Relaxed structures: amorphous Ta27Te73 oxide

A learned potential made each cell by melting and quenching, and DFT then relaxed it at 0 K.

A cell of the glass, with its volume free (O66Ta8Te23), relaxed in r2SCAN+rVV10:
97
Lattice="11.4337 0 0 0 11.4337 0 0 0 11.4337" pbc="T T T"
Te 7.798 4.974 0.304
O 8.068 2.108 0.357
Te 7.824 9.024 0.351
O 2.617 0.051 0.482
O 6.188 4.072 0.843
O 9.721 9.314 0.77
Ta 6.609 0.726 0.894
O 3.344 3.495 0.926
O 0.468 7.76 0.935
Te 9.84 2.096 1.012
O 5.211 10.753 0.96
O 7.278 6.47 1.329
O 1.256 1.918 1.498
O 0.349 10.507 1.792
O 8.955 4.669 1.956
O 7.926 11.228 1.998
Te 1.47 3.7 2.092
Te 3.564 7.321 2.053
Te 10.885 8.727 2.184
O 6.117 1.83 2.322
O 4.622 5.824 2.333
Ta 1.847 0.108 2.374
Te 5.398 3.776 2.611
O 9.329 7.394 2.682
O 4.824 8.556 2.884
O 2.532 9.706 2.871
O 3.666 0.385 3.185
Ta 8.187 5.999 3.206
O 2.207 6.847 3.234
O 11.344 3.348 3.294
O 2.612 3.463 3.535
O 6.919 4.369 3.494
O 9.533 1.183 3.624
O 0.897 0.769 3.894
Te 4.249 10.129 3.94
O 6.134 10.642 3.911
Ta 7.963 11.366 3.94
O 6.647 6.827 4.199
Ta 10.983 2.022 4.633
O 9.049 10.084 4.653
O 9.066 5.705 4.928
O 4.498 4.775 5.018
O 1.684 5.469 5.245
Te 2.002 7.308 5.29
O 7.496 1.113 5.362
O 11.264 7.326 5.374
Te 11.148 10.166 5.444
Ta 2.612 3.76 5.534
O 4.122 7.416 5.487
Te 5.55 6.184 5.625
O 3.829 2.316 5.688
O 1.002 2.859 5.761
O 9.663 2.849 5.86
O 10.849 0.481 6.029
O 1.558 9.94 6.206
Te 10.342 5.967 6.298
Te 4.823 0.995 6.603
Te 8.553 1.69 6.929
O 10.495 9.388 6.995
O 3.078 0.366 7.181
O 5.314 10.356 7.247
O 7.122 2.875 7.259
O 1.992 7.08 7.303
O 2.769 4.383 7.382
O 9.325 7.044 7.492
Te 2.736 9.99 7.74
O 7.892 9.601 7.789
O 4.765 1.994 8.252
Ta 9.482 8.784 8.488
O 6.948 0.613 8.636
Ta 2.291 5.74 8.606
O 9.383 2.688 8.786
Te 6.361 10.209 8.803
O 0.311 5.611 8.855
O 4.128 6.402 8.951
O 1.423 10.261 9.012
Te 11.147 2.969 9.243
Te 6.33 2.495 9.282
O 10.006 10.534 9.278
O 0.48 1.214 9.54
O 11 8.119 9.622
O 4.132 10.711 9.687
O 4.761 3.781 9.948
O 2.093 4.129 10.005
O 8.35 8.295 10.124
O 6.681 5.787 10.155
O 1.943 6.853 10.375
Te 0.028 10.948 10.375
Te 3.283 2.79 10.602
Te 0.091 6.637 10.629
Te 4.964 6.366 10.667
O 5.641 1.464 10.82
O 5.394 8.193 10.835
O 7.506 10.708 10.995
O 10.674 3.343 11.102
O 10.143 0.589 11.43
Te 3.757 10.047 11.386

A cell of the glass, with its volume free (O66Ta8Te23), relaxed in r2SCAN+rVV10:
97
Lattice="11.3992 0 0 0 11.3992 0 0 0 11.3992" pbc="T T T"
O 10.22 2.678 0.001
O 5.123 10.027 0.299
O 2.104 3.327 0.5
Te 6.506 11.154 0.895
Te 2.386 10.374 1.148
O 8.226 3.237 1.236
O 0.376 10.305 1.306
O 9.382 0.507 1.376
O 6.405 7.107 1.478
O 3.236 0.581 1.602
O 1.159 6.346 1.625
Te 4.611 7.49 1.622
O 0.411 1.678 1.809
Te 8.387 8.209 1.891
Te 9.917 2.44 2.019
O 9.803 6.612 2.077
O 7.239 9.906 2.09
O 11.313 4.023 2.232
O 5.756 0.78 2.277
O 3.815 3.238 2.44
Ta 1.626 2.986 2.459
O 4.099 5.871 2.472
O 9.697 9.308 2.822
Te 11.345 6.217 3.089
O 4.604 8.756 3.093
O 1.959 10.224 3.132
O 6.32 4.353 3.248
Ta 4.099 1.121 3.341
Ta 0.067 9.871 3.283
O 0.575 8.008 3.555
O 2.277 1.673 3.745
O 7.723 7.735 3.668
Te 4.529 4.428 3.819
O 10.852 0.247 3.895
O 1.893 4.303 4.013
O 4.335 11.135 4.487
O 4.988 2.383 4.56
Te 7.765 4.4 4.724
O 0.076 2.7 4.793
Te 4.664 9.053 4.997
Te 8.28 8.699 5.241
O 6.443 9.644 5.178
O 7.635 2.572 5.308
O 5.082 7.172 5.276
O 9.763 7.256 5.294
O 0.045 9.779 5.348
Te 0.105 0.951 5.524
O 6.335 4.975 5.805
O 11.29 5.305 5.784
Ta 1.35 3.975 5.851
Te 6.293 1.419 6.056
Te 1.323 8.696 6.202
O 9.812 0.888 6.339
O 8.791 4.704 6.41
O 7.593 7.537 6.523
O 2.778 2.932 6.646
O 2.166 5.517 6.742
Te 9.964 6.12 6.827
Ta 5.841 6.518 6.985
O 1.88 10.206 7.188
O 5.416 2.517 7.309
O 0.223 3.116 7.26
O 0.231 7.865 7.441
O 7.429 0.881 7.57
O 5.12 8.289 7.654
O 4.48 5.604 7.84
Ta 9.187 0.481 8.198
O 9.416 10.047 8.188
O 3.908 0.354 8.259
Ta 3.731 2.239 8.255
Te 2.542 6.011 8.522
O 7.067 6.088 8.466
O 11.146 0.778 8.68
O 1.946 1.563 8.772
O 9.525 2.713 8.865
Ta 2.112 10.951 9.013
Te 0.121 2.635 9.054
O 0.702 5.519 9.077
O 2.933 4.123 9.178
Te 5.21 9.184 9.372
Te 10.448 8.62 9.513
O 3.338 9.452 9.461
O 0.52 9.798 9.465
O 8.866 0.5 10.136
O 4.306 2.43 10.144
O 5.235 7.531 10.249
O 8.767 4.967 10.409
Te 7.078 6.197 10.352
O 8.132 7.675 10.451
Te 8.445 3.097 10.661
O 0.254 7.624 10.859
O 2.036 11.363 10.865
O 2.504 5.848 10.951
Te 3.639 4.034 11.062
O 9.752 9.608 11.069
Te 0.553 5.795 11.175
Te 10.452 0.001 11.298

A cell of the glass, with its volume free (O71Ta10Te23), relaxed in r2SCAN+rVV10:
104
Lattice="11.5265 0 0 0 11.5265 0 0 0 11.5265" pbc="T T T"
Ta 5.727 4.495 0.151
O 11.261 7.284 0.369
Te 9.849 8.49 0.637
O 7.318 3.513 0.801
Te 9.151 3.599 1.047
O 9.015 11.065 0.992
Te 6.122 10.527 1.152
O 6.577 6.119 1.255
Te 1.891 3.811 1.383
O 1.597 1.978 1.459
Te 2.892 0.227 1.84
O 4.16 1.627 2.008
O 0.093 4.143 1.958
O 5.137 4.159 2.012
O 11.002 9.561 2.004
O 4.388 10.436 2.038
Te 10.583 11.435 2.49
O 8.924 1.934 2.628
O 9.163 4.714 2.643
O 6.592 0.137 2.75
O 10.624 7.037 2.812
Te 0.793 7.904 2.992
Te 6.525 5.916 3.104
O 2.767 3.902 3.156
O 7.193 7.729 3.278
Ta 4.693 2.859 3.387
O 1.256 6.008 3.446
Ta 10.852 5.074 3.515
O 4.71 6.388 3.507
O 9.222 11.022 3.717
Te 7.782 1.078 3.845
O 6.498 2.628 3.777
O 0.406 11.247 3.949
O 2.829 7.603 4.316
O 2.856 10.149 4.379
Ta 3.057 5.651 4.505
Te 4.279 8.936 4.488
O 3.979 1.478 4.623
O 10.984 3.454 4.553
O 0.348 8.589 4.681
Te 8.452 8.229 4.812
O 4.475 4.152 4.9
O 10.531 6.002 5.143
O 7.899 6.472 5.351
O 1.572 4.67 5.514
Ta 1.123 10.293 5.526
Te 1.041 2.873 5.604
O 7.048 9.108 5.637
O 5.301 11.005 5.8
O 2.125 0.324 6.285
O 3.509 5.94 6.322
O 4.498 8.416 6.273
Te 3.909 0.958 6.434
O 9.691 8.045 6.637
O 11.142 10.585 6.572
O 3.11 2.831 6.761
Te 7.928 5.171 6.81
Te 11.101 6.808 6.781
O 2.028 9.134 6.789
Te 9.854 0.604 6.944
O 6.048 5.465 6.891
O 8.418 10.874 6.882
Ta 4.516 4.33 6.955
Ta 6.512 10.358 7.194
O 0.253 2.866 7.301
O 8.453 1.995 7.399
O 5.744 2.922 7.471
O 10.142 5.334 7.555
Ta 3.389 8.423 7.943
O 8.086 6.468 8.181
O 4.831 9.937 8.233
O 6.453 0.446 8.289
O 7.197 8.945 8.407
O 2.079 7.139 8.538
O 10.282 0.304 8.732
Ta 7.197 2.193 8.776
O 3.805 4.435 8.783
O 4.78 7.25 8.797
O 8.19 4.019 8.892
Te 0.829 4.313 8.913
Te 9.019 9.029 8.975
O 11.003 6.954 9.173
O 2.788 9.523 9.475
Ta 9.172 5.505 9.595
Te 3.795 2.794 9.75
O 10.706 4.115 9.767
O 1.738 2.95 9.877
Te 4.135 10.8 10.048
O 5.842 3.117 10.1
O 8.278 10.466 10.081
Te 1.055 7.349 10.23
O 8.209 1.543 10.285
O 6.845 5.567 10.289
Te 5.842 7.234 10.341
O 8.766 7.611 10.303
O 1.346 5.515 10.563
Te 9.591 0.208 10.72
O 10.559 9.595 10.768
O 4.917 9.442 11.088
O 4.58 6.063 11.208
O 5.748 0.367 11.518
O 3.893 3.535 11.472
O 9.195 5.215 11.498
O 2.816 11.489 11.508

A cell of the glass, with its volume free (O66Ta8Te23), relaxed in r2SCAN+rVV10:
97
Lattice="11.467 0 0 0 11.467 0 0 0 11.467" pbc="T T T"
O 5.507 9.601 0.039
Ta 10.048 9.07 0.106
O 7.197 0.207 0.17
Te 10.531 5.345 0.167
O 0.539 9.369 0.292
O 8.06 2.734 0.471
Te 5.396 0.223 0.638
Ta 8.977 1.024 0.692
O 10.484 7.155 0.656
Te 0.664 2.011 0.85
O 2.958 4.886 1.051
O 3.052 9.936 1.154
O 5.532 1.891 1.709
Te 6.754 6.468 1.814
O 10.789 0.759 1.889
O 9.958 9.461 2.149
O 10.402 4.959 2.272
O 4.965 6.317 2.269
O 2.391 7.414 2.295
O 8.468 0.627 2.447
O 2.069 1.165 2.386
O 5.391 10.887 2.432
O 6.887 8.17 2.679
O 6.73 4.141 2.823
Ta 3.08 5.671 2.791
Te 4.712 9.145 2.891
Te 1.354 8.985 3.104
Ta 9.983 11.021 3.222
O 1.452 4.945 3.341
Ta 5.353 2.75 3.39
Te 11.198 3.919 3.625
O 4.105 4.134 3.63
O 8.454 6.046 3.899
Te 10.319 6.993 3.917
O 3.006 9.572 3.948
O 0.239 10.702 3.976
O 9.302 3.345 4.087
Te 2.284 0.816 4.195
O 4.107 1.507 4.179
O 8.19 10.056 4.217
Ta 7.766 4.342 4.462
O 0.689 7.903 4.5
O 3.557 6.541 4.611
O 5.555 9.373 4.618
O 9.524 0.488 4.946
O 6.546 2.704 4.87
O 10.886 5.4 4.921
Te 7.342 8.424 4.932
O 1.359 2.228 5.041
O 6.217 5.688 5.081
O 9.54 7.99 5.308
Te 4.554 5.53 5.839
Te 7.929 11.358 5.837
O 8.175 4.333 6.428
O 7.574 9.551 6.548
Te 4.331 0.093 6.854
O 3.787 2.091 7.019
Te 2.126 3.372 6.99
O 4.884 7.064 6.989
Te 10.816 1.019 7.148
O 9.053 0.046 7.411
O 11.425 7.269 7.528
Te 7.722 2.991 7.643
O 2.603 11.178 7.555
O 9.979 2.607 7.652
O 0.932 4.829 7.74
O 4.862 9.727 7.654
O 5.899 3.734 7.778
Te 10.008 8.567 7.829
Te 10.633 5.516 7.906
Te 3.696 8.289 7.924
O 1.212 2.044 8.014
O 8.826 7.184 8.068
O 5.486 0.772 8.193
O 3.242 3.957 8.488
O 11.394 0.076 8.72
Ta 4.718 2.578 8.895
O 8.294 3.999 9.196
Ta 1.795 0.363 9.311
O 3.343 1.369 9.618
O 4.335 7.825 9.586
O 10.911 5.832 9.732
O 10.367 8.777 9.698
O 2.365 10.02 9.809
O 6.389 2.348 9.921
Te 6.531 8.486 10.431
O 4.392 3.684 10.594
Te 2.772 4.67 10.611
O 1.502 3.32 10.78
Te 7.194 3.928 10.824
O 1.229 0.654 11.154
Te 2.294 8.854 11.335
O 9.642 10.929 11.294
O 10.452 2.205 11.393
O 8.672 5.282 11.427
O 8.171 8.588 11.449
O 6.073 6.952 11.454

A cell of the glass, with its volume free (O66Ta8Te23), relaxed in r2SCAN+rVV10:
97
Lattice="11.3719 0 0 0 11.3719 0 0 0 11.3719" pbc="T T T"
Te 10.014 8.628 0.097
Ta 2.4 8.682 0.426
O 8.734 9.944 0.51
O 1.19 10.256 0.519
O 10.963 1.177 0.592
Te 9.434 4.562 0.615
O 10.943 6.335 0.564
O 4.544 4.772 0.845
Te 1.394 0.76 0.99
O 3.952 7.736 1.03
Te 5.927 6.008 1.133
O 7.199 0.55 1.18
O 8.881 2.751 1.211
O 1.799 5.485 1.204
O 6.17 9.262 1.209
Te 6.978 2.393 1.439
O 7.313 4.77 1.407
O 2.5 2.779 1.63
O 3.378 9.986 1.941
O 1.269 7.939 2.025
Te 2.995 4.413 2.27
O 9.8 7.878 2.321
O 10.093 4.934 2.379
Ta 0.237 6.392 2.469
Te 4.848 8.932 2.516
Te 8.1 7.935 3.122
O 1.269 4.98 3.43
O 5.746 5.943 3.424
O 5.551 10.595 3.435
Te 1.732 10.101 3.762
Te 10.759 2.851 3.88
O 8.183 9.694 3.89
O 10.919 1.014 4.334
O 11.222 6.911 4.291
O 2.322 0.479 4.367
O 7.161 1.049 4.423
O 8.969 2.981 4.406
O 8.458 6.989 4.674
O 2.96 9.059 4.7
O 2.607 3.209 4.752
Te 6.72 10.659 4.924
O 0.272 10.05 5.032
O 6.058 3.69 5.158
O 3.793 5.583 5.324
Te 5.646 5.656 5.25
Te 3.697 1.476 5.352
O 0.055 3.512 5.53
Te 1.808 4.74 5.537
O 5.468 8.452 5.609
Ta 7.523 2.596 5.694
Te 10.243 7.576 5.795
O 4.537 11.08 5.855
Te 11.333 0.254 6.161
O 9.481 0.383 6.518
O 9.972 5.86 6.476
Ta 4.075 9.245 6.489
O 0.703 7.523 6.638
O 8.284 3.767 6.942
O 2.838 1.579 6.971
O 6.927 1.472 7.08
O 2.205 10.074 7.165
O 2.281 4.365 7.401
O 10.977 9.964 7.411
O 3.181 7.766 7.499
O 8.658 8.169 7.832
Te 9.802 4.581 7.964
Te 1.444 8.568 8.028
O 6.006 6.966 8.181
O 4.886 9.918 8.171
Te 9.398 10.447 8.395
O 4.834 4.415 8.525
Te 2.684 3.091 8.721
O 0.744 2.738 8.758
O 5.033 1.434 8.941
O 8.482 5.579 8.853
Te 6.778 2.08 9.115
O 10.455 0.478 9.211
O 11.205 5.749 9.177
Te 4.661 6.104 9.22
Ta 7.697 7.374 9.152
Te 3.939 11.065 9.348
O 9.458 2.997 9.66
O 10.296 9.269 9.684
O 7.509 0.442 9.792
O 7.096 9.095 9.889
O 2.401 4.524 10.036
Ta 10.991 2.039 10.137
O 3.138 9.407 10.197
O 6.182 6.106 10.512
O 1.736 1.353 10.627
Ta 0.902 5.54 10.655
O 1.647 7.331 10.666
O 5.091 10.981 10.838
O 8.715 7.343 10.9
O 6.383 2.714 11.074
Ta 6.934 10.484 11.222
O 11.25 3.83 11.333

A cell of the glass, with its volume free (O66Ta8Te23), relaxed in r2SCAN+rVV10:
97
Lattice="11.4761 0 0 0 11.4761 0 0 0 11.4761" pbc="T T T"
O 5.479 10.229 0.364
O 4.447 1.219 0.483
Te 10.284 4.875 0.479
O 7.094 1.207 0.685
O 4.278 3.916 0.676
O 0.554 4.148 0.803
O 7.104 4.177 0.859
Te 0.951 2.152 1.098
O 0.921 7.16 1.223
Te 8.824 1.61 1.251
O 1.615 0.275 1.656
Te 3.118 5.393 1.697
O 4.93 6.044 1.721
O 9.116 11.246 1.67
Te 5.538 0.54 1.806
Te 10.892 10.292 1.897
O 10.003 5.872 1.991
Ta 5.822 4.211 2.171
O 2.233 2.866 2.265
O 5.588 2.366 2.624
O 9.811 8.938 2.746
O 1.185 9.383 2.823
O 2.71 7.018 3.025
O 3.796 11.303 3.007
Te 0.771 7.27 3.158
Te 7.858 9.334 3.177
O 3.883 4.402 3.263
O 7.593 7.394 3.372
O 11.215 11.409 3.383
O 8.547 1.666 3.509
Ta 2.021 11.069 3.496
O 6.853 4.847 3.617
O 0.915 5.248 3.558
Te 4.72 8.111 3.712
O 10.924 3.122 4.012
Ta 2.863 2.901 4.145
O 1.813 1.326 4.311
Te 8.337 5.935 4.376
O 6.087 9.272 4.416
O 3.403 9.183 4.611
Te 9.845 1.668 4.828
O 8.496 10.043 4.769
O 4.272 2.188 5.055
O 4.768 6.838 5.064
Te 0.151 4.523 5.185
O 9.668 7.311 5.293
O 1.159 7.652 5.365
O 1.946 3.901 5.469
O 1.556 10.487 5.508
O 8.824 2.987 5.785
O 7.308 6.042 5.949
Te 6.035 2.751 5.996
Te 9.94 9.015 6.032
Te 2.265 8.893 6.196
O 5.05 4.342 6.349
O 11.303 2.928 6.56
Ta 5.521 6.199 6.836
Te 6.467 9.884 7.077
O 5.468 1.369 7.186
O 5.835 8.136 7.226
O 8.381 8.991 7.172
O 4.456 10.36 7.236
Te 3.648 0.557 7.582
O 7.042 3.37 7.598
O 3.708 6.329 7.62
O 10.775 8.446 7.741
Te 8.894 3.434 7.833
O 0.135 0.75 7.902
Te 0.966 2.62 8.056
O 1.1 4.65 8.052
O 8.975 1.615 8.286
O 6.254 5.751 8.53
O 2.412 10.744 8.693
Ta 2.47 5.667 8.865
O 1.334 7.214 8.908
O 6.578 10.139 8.997
O 9.534 10.475 9.149
O 4.049 1.195 9.33
Te 9.552 8.576 9.259
Ta 10.402 0.686 9.367
O 11.172 2.707 9.44
O 3.294 3.993 9.469
O 8.355 4.285 9.731
O 5.816 3.258 10.066
Te 6.691 4.913 10.286
O 10.951 8.723 10.508
O 0.409 11.46 10.539
Ta 4.051 2.678 10.639
Te 6.09 9.028 10.563
Te 2.246 10.938 10.582
O 10.979 6.098 10.668
O 2.566 6.197 10.781
Ta 0.975 7.458 10.808
O 9.559 1.306 10.995
O 2.035 9.109 10.978
O 2.123 2.209 11.106
O 7.827 8.76 11.092
